Relaxed point defects in Cu10Hg3Zn2Sn5S20 (C2)

Each is one defect in a periodic cell, named by the atoms that it adds and removes. Nearby atoms may have rearranged, and its site needn't be the most stable one. Unless it was free, the lattice is the bulk crystal's, which may come from another functional.

Zn in place of one S atom (Cu30Hg9S59Sn15Zn7, charge +2), relaxed in r2SCAN:
120
Lattice="6.1092 -8.2626 -0.001 6.1092 8.2626 -0.001 -0.2057 0 24.6166" pbc="T T T"
Hg 6.13 -0.005 0.025
Hg 6.131 5.53 0.037
Hg 6.188 -5.397 0.099
S 4.1 -4.02 0.608
S 10.217 -1.265 0.61
S 4.106 1.461 0.602
Cu 8.567 -2.692 1.301
Cu 2.439 0.021 1.255
Cu 8.546 2.804 1.269
S 6.834 -6.916 2.03
S 6.825 -1.391 2.041
S 6.823 4.12 2.035
Sn 10.953 0.041 2.549
Sn 4.849 2.774 2.528
Sn 4.839 -2.724 2.552
S 8.978 -4.15 3.003
S 2.864 -1.386 3.005
S 8.975 1.378 3.006
Cu 7.271 -5.465 3.763
Cu 7.265 0.057 3.769
Cu 7.263 5.559 3.775
S 5.596 -4.053 4.448
S 5.589 1.464 4.447
S 5.59 6.97 4.448
Hg 9.651 -2.724 5.048
Hg 3.541 0.025 5.051
Hg 9.651 2.789 5.059
S 7.624 -1.268 5.614
S 1.515 1.485 5.616
S 7.624 4.24 5.62
Cu 6.01 -2.749 6.303
Cu 12.119 0.006 6.303
Cu 6.008 2.759 6.307
S 4.27 -1.437 7.013
S 10.379 1.315 7.012
S 4.267 4.074 7.009
Sn 8.395 0.004 7.549
Sn 2.286 2.757 7.549
Sn 2.288 -2.748 7.55
S 6.48 -4.092 8.108
S 6.478 1.416 8.109
S 6.477 6.923 8.106
Cu 4.757 -5.504 8.729
Cu 4.757 0.004 8.733
Cu 4.756 5.512 8.73
S 9.073 -1.457 9.393
S 2.965 1.298 9.395
S 9.074 4.049 9.392
Zn 7.187 -2.767 9.917
Zn 1.079 -0.014 9.914
Zn 7.186 2.741 9.916
S 5.308 -6.953 10.44
S 5.308 -1.442 10.447
S 5.306 4.067 10.44
Cu 3.553 -2.784 11.107
Cu 9.663 -0.029 11.107
Cu 3.552 2.73 11.11
S 7.924 -4.123 11.705
S 1.814 -1.376 11.696
S 7.925 1.382 11.7
Sn 6.01 -5.526 12.28
Sn 6.005 -0.009 12.285
Sn 6.003 5.495 12.283
S 4.086 -4.139 12.897
S 10.196 -1.373 12.904
S 4.086 1.379 12.903
Cu 8.458 -2.775 13.491
Cu 2.352 -0.032 13.479
Cu 8.458 2.722 13.488
S 6.697 -6.958 14.145
S 6.693 4.067 14.149
S 6.696 -1.43 14.163
Zn 4.814 -2.748 14.626
Zn 10.938 -0.02 14.67
Zn 4.822 2.742 14.664
S 2.922 -1.47 15.204
S 9.035 1.288 15.213
S 2.926 4.051 15.213
Cu 7.276 -5.55 15.848
Cu 7.234 0.012 15.88
Cu 7.236 5.509 15.851
S 5.533 -4.134 16.446
S 5.524 1.434 16.513
S 5.522 6.922 16.501
Sn 3.632 -0.018 17.029
Sn 9.674 2.757 17.036
Sn 9.732 -2.775 17.054
S 7.786 -1.392 17.624
S 1.65 1.296 17.578
S 7.721 4.092 17.595
Cu 5.893 -2.56 17.974
Cu -0.058 -0.028 18.295
Cu 5.977 2.784 18.33
S 4.393 -1.27 19.029
S 10.535 1.48 18.957
S 4.365 4.263 19.039
Hg 2.332 -2.739 19.587
Hg 2.35 2.766 19.578
Hg 8.478 -0.038 19.719
Zn 6.152 -4.275 19.773
S 6.458 1.485 20.167
S 6.423 6.976 20.179
Cu 4.435 -5.737 20.916
Cu 4.811 0.063 20.91
Cu 4.745 5.571 20.893
S 3.07 -4.111 21.634
S 3.066 1.407 21.618
S 9.166 -1.389 21.712
Sn 7.173 -2.865 21.996
Sn 1.098 0.018 22.095
Sn 7.171 2.784 22.119
S 5.261 -1.387 22.591
S 5.213 4.122 22.609
S 5.264 -6.882 22.658
Cu 3.568 -2.671 23.393
Cu 9.625 0.091 23.422
Cu 3.483 2.809 23.406
S 1.842 -1.28 24.009
S 7.937 1.495 24.038
S 7.977 -3.98 24.058

Zn in place of one S atom (Cu30Hg9S59Sn15Zn7, charge -2), loosely relaxed in r2SCAN:
120
Lattice="6.1092 -8.2626 -0.001 6.1092 8.2626 -0.001 -0.2057 0 24.6166" pbc="T T T"
S 4.07 -4.032 0.59
S 10.177 -1.295 0.589
S 4.048 1.483 0.576
Cu 8.499 -2.71 1.238
Cu 8.504 2.804 1.221
Cu 2.397 0.057 1.259
S 6.784 -6.893 2.032
S 6.79 -1.374 2.013
S 6.789 4.111 2.022
Sn 4.831 -2.73 2.5
Sn 10.932 0.004 2.499
Sn 4.818 2.764 2.5
S 8.963 -4.135 2.987
S 2.854 -1.386 2.993
S 8.961 1.365 2.961
Cu 7.253 0.061 3.749
Cu 7.246 5.561 3.741
Cu 7.252 -5.447 3.755
S 5.583 -4.027 4.432
S 5.58 1.473 4.44
S 5.578 6.976 4.437
Hg 9.653 -2.753 5.031
Hg 3.547 0.012 5.025
Hg 9.653 2.761 4.991
S 7.648 -1.246 5.606
S 1.532 1.5 5.606
S 7.64 4.245 5.594
Cu 6.023 -2.722 6.281
Cu 12.13 0.019 6.286
Cu 6.019 2.776 6.297
S 4.279 -1.422 7.008
S 10.393 1.347 6.978
S 4.28 4.087 7.025
Sn 2.308 -2.762 7.538
Sn 8.433 0.016 7.547
Sn 2.303 2.756 7.555
S 6.512 -4.064 8.077
S 6.522 1.441 8.102
S 6.518 6.932 8.08
Cu 4.796 -5.479 8.718
Cu 4.798 0.03 8.731
Cu 4.798 5.535 8.752
S 9.114 -1.43 9.387
S 3.003 1.307 9.386
S 9.119 4.073 9.386
Zn 7.222 -2.741 9.908
Zn 1.092 -0.003 9.915
Zn 7.241 2.75 9.941
S 5.335 -6.971 10.354
S 5.351 -1.42 10.427
S 5.389 4.098 10.458
Cu 3.596 -2.76 11.124
Cu 9.722 -0.011 11.14
Cu 3.615 2.741 11.112
S 8.029 -4.054 11.617
S 1.861 -1.326 11.7
S 7.968 1.397 11.715
Sn 6.164 -5.613 12.321
Sn 6.064 -0.033 12.317
Sn 6.083 5.516 12.34
S 4.183 -4.153 12.844
S 4.158 1.382 12.885
S 10.297 -1.33 12.954
Cu 8.555 -2.805 13.474
Cu 8.527 2.777 13.508
Cu 2.482 -0.067 13.559
S 6.803 -1.468 14.131
S 6.755 4.114 14.2
S 6.882 -7.049 14.451
Zn 4.942 -2.853 14.621
Zn 4.906 2.708 14.714
Zn 11.004 -0.013 14.784
S 3.123 -1.606 15.136
S 9.114 1.303 15.208
S 3.016 4.015 15.174
Cu 7.152 -5.133 15.625
Cu 7.38 -0.069 15.87
Cu 7.368 5.571 15.936
S 5.696 1.386 16.461
S 5.491 -4.049 16.598
S 5.808 7.181 16.654
Sn 3.624 0.098 16.932
Zn 1.16 0.923 16.887
Sn 9.664 2.765 17.097
Sn 9.907 -2.845 17.18
S 7.775 -1.526 17.564
S 7.673 4.068 17.64
Cu 5.864 2.788 18.318
Cu 6.049 -2.716 18.424
Cu 11.893 0.079 18.673
S 4.406 -1.213 18.937
S 10.26 1.541 19.123
Hg 1.689 2.083 19.088
S 4.045 3.906 19.106
Hg 2.42 -2.62 19.497
Hg 8.299 -0.115 19.552
S 6.399 -4.072 20.22
S 6.362 1.442 20.184
S 6.324 6.833 20.265
Cu 4.648 0.063 20.843
Cu 4.596 5.361 20.761
Cu 4.695 -5.397 20.933
S 2.905 1.374 21.537
S 2.956 -4.086 21.628
S 9.107 -1.441 21.624
Sn 7.112 -2.76 22.073
Sn 1.026 -0.011 22.1
Sn 7.136 2.767 22.054
S 5.141 -6.934 22.593
S 5.145 -1.379 22.584
S 5.136 4.054 22.606
Cu 9.538 0.003 23.344
Cu 3.387 2.747 23.292
Cu 3.441 -2.693 23.375
S 7.876 -4.034 24.03
S 7.899 1.479 24.007
S 1.764 -1.281 24.065
Hg 5.882 -5.529 24.571
Hg 5.877 0.018 24.563
Hg 5.874 5.466 24.554

Zn in place of one S atom (Cu30Hg9S59Sn15Zn7, charge -4), loosely relaxed in r2SCAN:
120
Lattice="6.1092 -8.2626 -0.001 6.1092 8.2626 -0.001 -0.2057 0 24.6166" pbc="T T T"
Hg 6.283 0.348 0.091
S 4.101 -4.039 0.675
S 10.196 -1.269 0.66
S 4.013 1.472 0.661
Cu 2.367 -0.028 1.206
Cu 8.49 2.866 1.265
Cu 8.525 -2.633 1.381
S 6.8 -6.898 2.012
S 6.757 4.166 2.01
S 6.82 -1.313 2.128
Sn 4.879 -2.694 2.517
Sn 10.946 0.057 2.522
Sn 4.801 2.821 2.512
S 2.849 -1.401 3.008
S 8.962 1.407 3.019
S 8.951 -4.114 3.109
Cu 7.218 -5.465 3.733
Cu 7.226 5.566 3.738
Cu 7.262 0.119 3.829
S 5.592 -4.014 4.482
S 5.57 1.522 4.478
S 5.588 7.01 4.473
Hg 3.556 0.042 4.959
Hg 9.668 2.806 4.992
Hg 9.678 -2.688 5.053
S 1.519 1.508 5.619
S 7.623 4.268 5.612
S 7.632 -1.225 5.665
Cu 6.006 -2.699 6.313
Cu 12.115 0.055 6.303
Cu 6.004 2.814 6.319
S 4.252 -1.391 7.011
S 10.362 1.352 7.016
S 4.26 4.104 7.06
Sn 2.286 -2.726 7.528
Sn 2.285 2.774 7.541
Sn 8.399 0.035 7.579
S 6.489 -4.058 8.108
S 6.488 1.46 8.122
S 6.479 6.945 8.086
Cu 4.763 -5.451 8.72
Cu 4.762 0.057 8.73
Cu 4.772 5.564 8.766
S 9.074 -1.435 9.416
S 2.954 1.321 9.389
S 9.074 4.08 9.372
Zn 7.19 -2.75 9.936
Zn 1.069 -0.006 9.91
Zn 7.201 2.774 9.949
S 5.315 -6.938 10.39
S 5.329 -1.406 10.424
S 5.333 4.1 10.453
Cu 3.563 -2.744 11.081
Cu 9.689 0 11.13
Cu 3.56 2.762 11.102
S 1.816 -1.35 11.642
S 7.915 -4.114 11.688
S 7.925 1.39 11.693
Sn 5.986 -5.525 12.28
Sn 5.994 0.005 12.325
Sn 6.034 5.514 12.337
S 4.076 -4.121 12.826
S 10.214 -1.355 12.902
S 4.082 1.408 12.863
Cu 8.46 -2.743 13.496
Cu 2.362 -0.007 13.471
Cu 8.475 2.753 13.504
S 6.694 -6.971 14.082
S 6.677 -1.445 14.14
S 6.695 4.058 14.15
Zn 4.694 -2.706 14.644
Zn 4.794 2.743 14.718
Zn 10.944 -0.028 14.752
S 2.9 -1.42 15.143
S 9.06 1.295 15.19
S 2.922 4.067 15.172
Cu 7.253 -5.52 15.77
Cu 7.224 0.017 15.868
Cu 7.35 5.462 15.905
S 5.462 -4.152 16.305
S 5.543 1.461 16.418
S 5.563 6.837 16.465
Sn 9.746 -2.808 17.106
Sn 9.67 2.734 17.101
Sn 3.66 -0.109 17.345
S 1.557 1.314 17.442
S 7.813 -1.409 17.55
S 7.734 4.075 17.685
Cu 6.126 -2.836 17.964
Cu 0.021 -0.119 18.31
Cu 5.878 2.763 18.295
S 10.399 1.201 18.865
S 4.187 4.128 19.011
Hg 7.389 -5.152 19.255
S 4.908 -1.748 19.495
Hg 2.549 -2.695 19.687
Hg 8.185 0.008 19.797
S 6.264 1.486 20.175
S 6.45 6.799 20.16
Zn 5.72 -3.7 20.391
Cu 4.699 -6.026 20.768
Cu 4.659 5.451 20.827
Cu 4.79 0.009 21.084
S 2.96 1.371 21.447
S 3.77 -4.163 21.566
S 9.194 -1.331 21.686
Sn 7.204 3.159 21.917
Sn 1.172 -0.084 22.035
Sn 7.211 -2.736 22.213
S 4.87 4.047 22.629
S 5.286 -7.074 22.663
S 5.33 -1.217 22.954
Cu 3.272 2.625 23.314
Cu 3.694 -2.734 23.399
Cu 9.532 0.064 23.438
S 1.862 -1.404 24.003
S 8.017 1.657 23.988
S 7.953 -3.995 24.242
Hg 5.851 5.474 24.373
Hg 5.937 -5.429 24.46

Zn in place of one S atom (Cu30Hg9S59Sn15Zn7, charge +1, atomic moments summing to 0.8 μB), relaxed in r2SCAN:
120
Lattice="6.1092 -8.2626 -0.001 6.1092 8.2626 -0.001 -0.2057 0 24.6166" pbc="T T T"
Hg 6.138 -0.005 0.03
Hg 6.131 5.535 0.029
Hg 6.209 -5.385 0.079
S 4.103 -4.025 0.611
S 10.217 -1.262 0.617
S 4.108 1.472 0.607
Cu 8.562 -2.685 1.297
Cu 2.44 0.033 1.255
Cu 8.545 2.807 1.27
S 6.834 -6.905 2.031
S 6.823 4.123 2.035
S 6.825 -1.385 2.054
Sn 4.843 -2.723 2.544
Sn 10.958 0.046 2.545
Sn 4.847 2.781 2.529
S 8.981 -4.141 3.011
S 2.865 -1.385 3.001
S 8.975 1.378 3.006
Cu 7.272 -5.459 3.767
Cu 7.268 0.062 3.779
Cu 7.265 5.564 3.772
S 5.597 -4.047 4.448
S 5.591 1.469 4.447
S 5.594 6.977 4.447
Hg 9.659 -2.724 5.049
Hg 3.546 0.025 5.041
Hg 9.656 2.788 5.049
S 7.628 -1.267 5.621
S 1.518 1.486 5.619
S 7.625 4.241 5.616
Cu 6.013 -2.746 6.304
Cu 12.123 0.009 6.304
Cu 6.011 2.763 6.306
S 4.269 -1.435 7.012
S 10.378 1.318 7.011
S 4.269 4.073 7.016
Sn 2.29 -2.75 7.545
Sn 8.398 0.005 7.551
Sn 2.289 2.756 7.55
S 6.482 -4.092 8.107
S 6.48 1.416 8.107
S 6.481 6.922 8.104
Cu 4.759 -5.5 8.728
Cu 4.758 0.008 8.733
Cu 4.758 5.517 8.734
S 9.072 -1.457 9.396
S 2.963 1.297 9.398
S 9.072 4.049 9.389
Zn 7.186 -2.769 9.916
Zn 1.077 -0.016 9.914
Zn 7.187 2.74 9.916
S 5.308 -6.954 10.435
S 5.309 -1.441 10.445
S 5.309 4.066 10.443
Cu 3.553 -2.781 11.103
Cu 9.664 -0.025 11.111
Cu 3.553 2.731 11.114
S 7.921 -4.125 11.704
S 1.812 -1.378 11.696
S 7.922 1.381 11.699
Sn 6.012 -5.535 12.278
Sn 6.004 -0.011 12.288
Sn 6.002 5.492 12.289
S 4.089 -4.145 12.884
S 10.198 -1.372 12.907
S 4.088 1.38 12.909
Cu 8.461 -2.776 13.494
Cu 2.355 -0.035 13.485
Cu 8.456 2.726 13.488
S 6.697 -6.962 14.143
S 6.699 -1.433 14.16
S 6.692 4.065 14.153
Zn 4.83 -2.771 14.622
Zn 10.939 -0.021 14.68
Zn 4.822 2.739 14.68
S 2.941 -1.495 15.189
S 9.035 1.288 15.209
S 2.93 4.049 15.215
Cu 7.293 -5.561 15.862
Cu 7.24 0.007 15.88
Cu 7.24 5.512 15.856
S 5.539 -4.152 16.434
S 5.528 1.423 16.514
S 5.521 6.918 16.502
Sn 3.643 -0.045 17.021
Sn 9.676 2.753 17.038
Sn 9.736 -2.783 17.064
S 7.788 -1.4 17.62
S 1.678 1.25 17.557
S 7.726 4.089 17.596
Cu 5.892 -2.57 17.956
Cu -0.05 -0.028 18.305
Cu 5.979 2.781 18.325
S 4.405 -1.283 19.031
S 10.522 1.461 18.951
S 4.372 4.255 19.039
Hg 2.331 -2.736 19.593
Hg 2.275 2.818 19.565
Hg 8.469 -0.055 19.731
Zn 6.135 -4.27 19.776
S 6.454 1.483 20.165
S 6.423 6.977 20.188
Cu 4.421 -5.748 20.908
Cu 4.794 0.073 20.901
Cu 4.746 5.571 20.897
S 3.07 -4.114 21.638
S 3.059 1.426 21.603
S 9.152 -1.403 21.714
Sn 7.113 -2.851 21.993
Sn 1.107 0.035 22.092
Sn 7.172 2.778 22.118
S 5.224 -1.344 22.621
S 5.215 4.12 22.609
S 5.258 -6.882 22.657
Cu 3.557 -2.675 23.403
Cu 9.62 0.078 23.417
Cu 3.485 2.808 23.405
S 1.836 -1.269 24.012
S 7.944 1.5 24.038
S 7.98 -3.965 24.051

Zn in place of one S atom (Cu30Hg9S59Sn15Zn7, charge -1, atomic moments summing to 0.7 μB), relaxed in r2SCAN:
120
Lattice="6.1092 -8.2626 -0.001 6.1092 8.2626 -0.001 -0.2057 0 24.6166" pbc="T T T"
S 4.059 -4.031 0.594
S 10.166 -1.29 0.593
S 4.041 1.482 0.573
Cu 8.492 -2.713 1.239
Cu 8.501 2.794 1.234
Cu 2.392 0.051 1.258
S 6.78 -6.898 2.03
S 6.783 -1.38 2.016
S 6.785 4.11 2.02
Sn 4.822 -2.734 2.507
Sn 10.928 0.005 2.506
Sn 4.813 2.764 2.497
S 8.955 -4.14 2.985
S 2.846 -1.389 2.991
S 8.958 1.364 2.978
Cu 7.242 5.554 3.744
Cu 7.247 -5.454 3.754
Cu 7.246 0.053 3.75
S 5.583 -4.032 4.439
S 5.578 1.472 4.435
S 5.579 6.973 4.439
Hg 9.656 -2.757 5.019
Hg 3.551 0.006 5.019
Hg 9.662 2.755 5.004
S 7.646 -1.257 5.608
S 1.533 1.492 5.606
S 7.644 4.239 5.599
Cu 6.028 -2.735 6.293
Cu 12.136 0.011 6.287
Cu 6.022 2.769 6.292
S 4.285 -1.426 7.011
S 10.399 1.331 7.002
S 4.285 4.084 7.019
Sn 2.317 -2.766 7.535
Sn 8.43 0.001 7.544
Sn 2.314 2.75 7.543
S 6.521 -4.077 8.096
S 6.523 1.429 8.097
S 6.526 6.928 8.087
Cu 4.806 -5.5 8.731
Cu 4.805 0.016 8.732
Cu 4.805 5.526 8.743
S 9.122 -1.441 9.394
S 3.017 1.309 9.387
S 9.125 4.062 9.388
Zn 7.241 -2.762 9.918
Zn 1.136 -0.02 9.908
Zn 7.25 2.736 9.922
S 5.368 -6.977 10.397
S 5.368 -1.433 10.436
S 5.392 4.084 10.449
Cu 3.613 -2.769 11.12
Cu 9.729 -0.015 11.129
Cu 3.631 2.737 11.113
S 8.017 -4.099 11.663
S 1.872 -1.347 11.7
S 7.977 1.392 11.709
Sn 6.131 -5.587 12.301
Sn 6.071 -0.027 12.307
Sn 6.088 5.499 12.321
S 4.192 -4.163 12.859
S 10.304 -1.339 12.942
S 4.168 1.386 12.897
Cu 8.564 -2.798 13.476
Cu 2.482 -0.061 13.538
Cu 8.527 2.767 13.501
S 6.805 -1.459 14.13
S 6.762 4.104 14.189
S 6.858 -7.005 14.361
Zn 4.96 -2.841 14.631
Zn 4.924 2.713 14.714
Zn 10.989 -0.009 14.768
S 3.108 -1.619 15.103
S 9.108 1.305 15.212
S 3.052 4.067 15.207
Cu 7.181 -5.127 15.601
Cu 7.349 -0.043 15.862
Cu 7.366 5.56 15.92
S 5.66 1.392 16.476
S 5.51 -4.052 16.59
S 5.73 7.093 16.626
Sn 3.6 0.066 16.894
Zn 1.156 0.958 16.897
Sn 9.676 2.767 17.093
Sn 9.832 -2.796 17.194
S 7.766 -1.486 17.575
S 7.696 4.074 17.632
Cu 5.9 2.795 18.322
Cu 6.016 -2.692 18.414
Cu 11.867 0.033 18.618
S 4.38 -1.188 18.926
S 10.274 1.533 19.107
Hg 1.643 2.079 19.132
S 4.119 4 19.064
Hg 2.431 -2.645 19.528
Hg 8.291 -0.076 19.608
S 6.393 -4.046 20.209
S 6.346 1.462 20.189
S 6.347 6.853 20.257
Cu 4.62 5.394 20.787
Cu 4.709 -5.404 20.926
Cu 4.639 0.071 20.853
S 2.902 1.401 21.525
S 2.964 -4.095 21.629
S 9.103 -1.435 21.626
Sn 7.105 -2.752 22.082
Sn 1.025 0.003 22.11
Sn 7.131 2.777 22.073
S 5.137 -6.93 22.591
S 5.139 -1.375 22.579
S 5.133 4.067 22.606
Cu 3.388 2.758 23.302
Cu 3.44 -2.697 23.379
Cu 9.533 0.008 23.352
S 7.866 -4.033 24.027
S 7.891 1.479 24.012
S 1.763 -1.279 24.053
Hg 5.866 -5.525 24.587
Hg 5.866 0.012 24.578
Hg 5.864 5.484 24.575

Zn in place of one S atom (Cu30Hg9S59Sn15Zn7, charge -3, atomic moments summing to 0.7 μB), loosely relaxed in r2SCAN:
120
Lattice="6.1092 -8.2626 -0.001 6.1092 8.2626 -0.001 -0.2057 0 24.6166" pbc="T T T"
Hg 6.244 0.26 0.163
S 4.131 -4.039 0.649
S 4.05 1.515 0.643
S 10.233 -1.281 0.658
Cu 2.409 0.015 1.208
Cu 8.528 2.86 1.274
Cu 8.567 -2.652 1.372
S 6.825 -6.889 2.018
S 6.792 4.162 2.012
S 6.851 -1.355 2.137
Sn 4.877 -2.704 2.524
Sn 10.965 0.065 2.526
Sn 4.822 2.832 2.525
S 2.866 -1.385 2.991
S 8.976 1.401 3.019
S 8.972 -4.111 3.111
Cu 7.239 -5.452 3.746
Cu 7.247 5.579 3.739
Cu 7.27 0.116 3.823
S 5.589 -4.021 4.475
S 5.577 1.512 4.467
S 5.597 7.009 4.463
Hg 3.545 0.046 4.978
Hg 9.654 2.811 5.017
Hg 9.672 -2.668 5.073
S 1.515 1.509 5.622
S 7.615 4.272 5.609
S 7.624 -1.225 5.665
Cu 5.995 -2.701 6.311
Cu 12.107 0.055 6.303
Cu 5.997 2.811 6.314
S 4.245 -1.392 7.009
S 10.356 1.35 7.017
S 4.256 4.104 7.054
Sn 2.276 -2.723 7.534
Sn 2.28 2.778 7.547
Sn 8.389 0.037 7.585
S 6.48 -4.059 8.104
S 6.478 1.461 8.12
S 6.469 6.949 8.087
Cu 4.756 -5.452 8.724
Cu 4.754 0.054 8.733
Cu 4.762 5.564 8.765
S 9.066 -1.434 9.416
S 2.948 1.323 9.389
S 9.066 4.081 9.373
Zn 7.18 -2.753 9.935
Zn 1.058 0.001 9.91
Zn 7.188 2.776 9.947
S 5.304 -6.933 10.398
S 5.317 -1.409 10.427
S 5.321 4.102 10.454
Cu 3.549 -2.744 11.086
Cu 9.678 0.002 11.131
Cu 3.55 2.762 11.103
S 1.806 -1.342 11.648
S 7.907 -4.112 11.689
S 7.916 1.393 11.694
Sn 5.978 -5.518 12.28
Sn 5.988 0.006 12.318
Sn 6.026 5.519 12.329
S 4.066 -4.118 12.835
S 10.206 -1.353 12.903
S 4.079 1.411 12.866
Cu 8.454 -2.74 13.49
Cu 2.357 0.002 13.473
Cu 8.466 2.751 13.503
S 6.685 -6.963 14.087
S 6.668 -1.444 14.137
S 6.691 4.071 14.149
Zn 4.688 -2.699 14.641
Zn 10.94 -0.025 14.74
Zn 4.8 2.747 14.708
S 2.899 -1.403 15.155
S 9.049 1.294 15.195
S 2.923 4.073 15.168
Cu 7.261 -5.508 15.767
Cu 7.211 0.021 15.854
Cu 7.329 5.492 15.893
S 5.454 -4.149 16.314
S 5.53 1.459 16.419
S 5.548 6.863 16.485
Sn 9.751 -2.816 17.094
Sn 9.659 2.74 17.087
Sn 3.662 -0.109 17.335
S 1.58 1.327 17.437
S 7.785 -1.436 17.528
S 7.703 4.072 17.66
Cu 6.081 -2.826 17.978
Cu 0.019 -0.064 18.305
Cu 5.86 2.752 18.29
S 10.395 1.251 18.889
S 4.182 4.127 19.02
Hg 7.409 -5.137 19.256
Hg 2.473 -2.613 19.541
S 4.853 -1.82 19.564
Hg 8.253 -0.107 19.723
S 6.321 1.432 20.132
S 6.43 6.868 20.167
Zn 5.667 -3.771 20.406
Cu 4.57 -5.976 20.823
Cu 4.683 5.463 20.812
Cu 4.804 0.002 21.058
S 2.995 1.41 21.422
S 3.467 -4.171 21.587
S 9.174 -1.391 21.695
Sn 1.19 -0.024 22.03
Sn 7.255 2.878 21.993
Sn 7.163 -2.774 22.222
S 5.08 4.068 22.594
S 5.295 -7.028 22.671
S 5.313 -1.22 22.942
Cu 3.389 2.698 23.264
Cu 3.667 -2.727 23.38
Cu 9.59 0.024 23.424
S 1.881 -1.341 23.994
S 8.033 1.559 24.048
S 8.037 -4.002 24.206
Hg 5.911 5.51 24.444
Hg 6.001 -5.416 24.512

Zn in place of one Sn atom (Cu30Hg9S60Sn14Zn7, charge -2), loosely relaxed in r2SCAN:
120
Lattice="6.1092 -8.2626 -0.001 6.1092 8.2626 -0.001 -0.2057 0 24.6166" pbc="T T T"
S 4.105 -4.058 0.578
S 10.189 -1.311 0.591
S 4.059 1.466 0.602
Cu 8.506 -2.721 1.235
Cu 2.385 0.014 1.192
Cu 8.513 2.804 1.216
S 6.801 -6.899 2.006
S 6.787 -1.392 2.009
S 6.791 4.135 1.984
Sn 4.823 -2.747 2.478
Sn 10.944 0.016 2.471
Sn 4.842 2.784 2.48
S 8.952 -4.158 2.986
S 2.843 -1.395 2.971
S 8.952 1.356 2.97
Cu 7.227 -5.468 3.734
Cu 7.231 0.048 3.737
Cu 7.232 5.553 3.726
S 5.571 -4.037 4.444
S 5.571 1.476 4.442
S 5.57 6.982 4.437
Hg 9.652 -2.742 4.971
Hg 3.54 0 4.967
Hg 9.645 2.762 4.968
S 7.622 -1.261 5.605
S 1.515 1.491 5.608
S 7.62 4.249 5.601
Cu 5.999 -2.731 6.29
Cu 12.109 0.021 6.287
Cu 5.999 2.779 6.291
S 4.251 -1.425 7.015
S 10.359 1.33 7.006
S 4.25 4.086 7.01
Sn 2.278 -2.755 7.533
Sn 8.39 0.001 7.532
Sn 2.281 2.755 7.535
S 6.475 -4.087 8.1
S 6.475 1.424 8.102
S 6.473 6.931 8.1
Cu 4.746 -5.489 8.73
Cu 4.748 0.022 8.735
Cu 4.747 5.528 8.733
S 9.06 -1.447 9.399
S 2.95 1.307 9.402
S 9.061 4.061 9.398
Zn 7.178 -2.773 9.918
Zn 1.067 -0.018 9.918
Zn 7.177 2.739 9.918
S 5.312 -6.936 10.443
S 5.314 -1.428 10.447
S 5.312 4.082 10.447
Cu 3.553 -2.766 11.117
Cu 9.662 -0.011 11.116
Cu 3.553 2.743 11.12
S 7.915 -4.115 11.705
S 1.807 -1.36 11.705
S 7.916 1.394 11.704
Sn 6.007 -5.525 12.316
Sn 6.007 -0.015 12.319
Sn 6.009 5.491 12.319
S 4.098 -4.118 12.901
S 10.207 -1.363 12.901
S 4.098 1.389 12.904
Cu 8.47 -2.763 13.51
Cu 2.361 -0.012 13.513
Cu 8.469 2.746 13.51
S 6.703 -6.94 14.171
S 6.702 -1.43 14.172
S 6.702 4.077 14.177
Zn 4.823 -2.769 14.713
Zn 10.938 -0.021 14.718
Zn 4.828 2.731 14.72
S 2.952 -1.447 15.223
S 9.061 1.306 15.215
S 2.955 4.062 15.217
Cu 7.28 -5.501 15.898
Cu 7.279 0.006 15.902
Cu 7.276 5.511 15.91
S 5.541 -4.09 16.501
S 5.543 1.418 16.516
S 5.544 6.933 16.509
Sn 9.743 -2.755 17.105
Sn 3.617 0.006 17.109
Sn 9.722 2.769 17.098
S 7.767 -1.432 17.615
S 1.648 1.329 17.608
S 7.766 4.092 17.638
Cu 6.025 -2.746 18.332
Cu 6.018 2.779 18.346
Cu -0.056 -0.003 18.377
S 4.396 -1.284 19.006
S 10.529 1.481 18.993
S 4.364 4.225 19.019
Hg 8.495 0.046 19.646
Hg 2.245 -2.606 19.72
Hg 2.396 2.665 19.766
S 6.431 -4.066 20.164
S 6.423 1.447 20.186
S 6.413 7.042 20.257
Cu 4.81 -5.521 20.899
Cu 4.729 0.037 20.883
Cu 4.806 5.558 20.88
S 3.076 -4.164 21.605
S 9.172 -1.41 21.627
S 2.992 1.265 21.677
Sn 7.182 -2.751 22.08
Zn 1.078 0.012 22.089
Sn 7.179 2.799 22.086
S 5.266 -7.016 22.537
S 5.198 -1.431 22.582
S 5.179 4.083 22.609
Cu 3.445 -2.703 23.339
Cu 3.446 2.748 23.342
Cu 9.636 0.035 23.355
S 1.833 -1.212 23.932
S 7.917 -4.046 24.023
S 7.929 1.462 23.998
Hg 5.883 -5.607 24.431
Hg 6.03 5.641 24.476
Hg 5.89 0.032 24.555
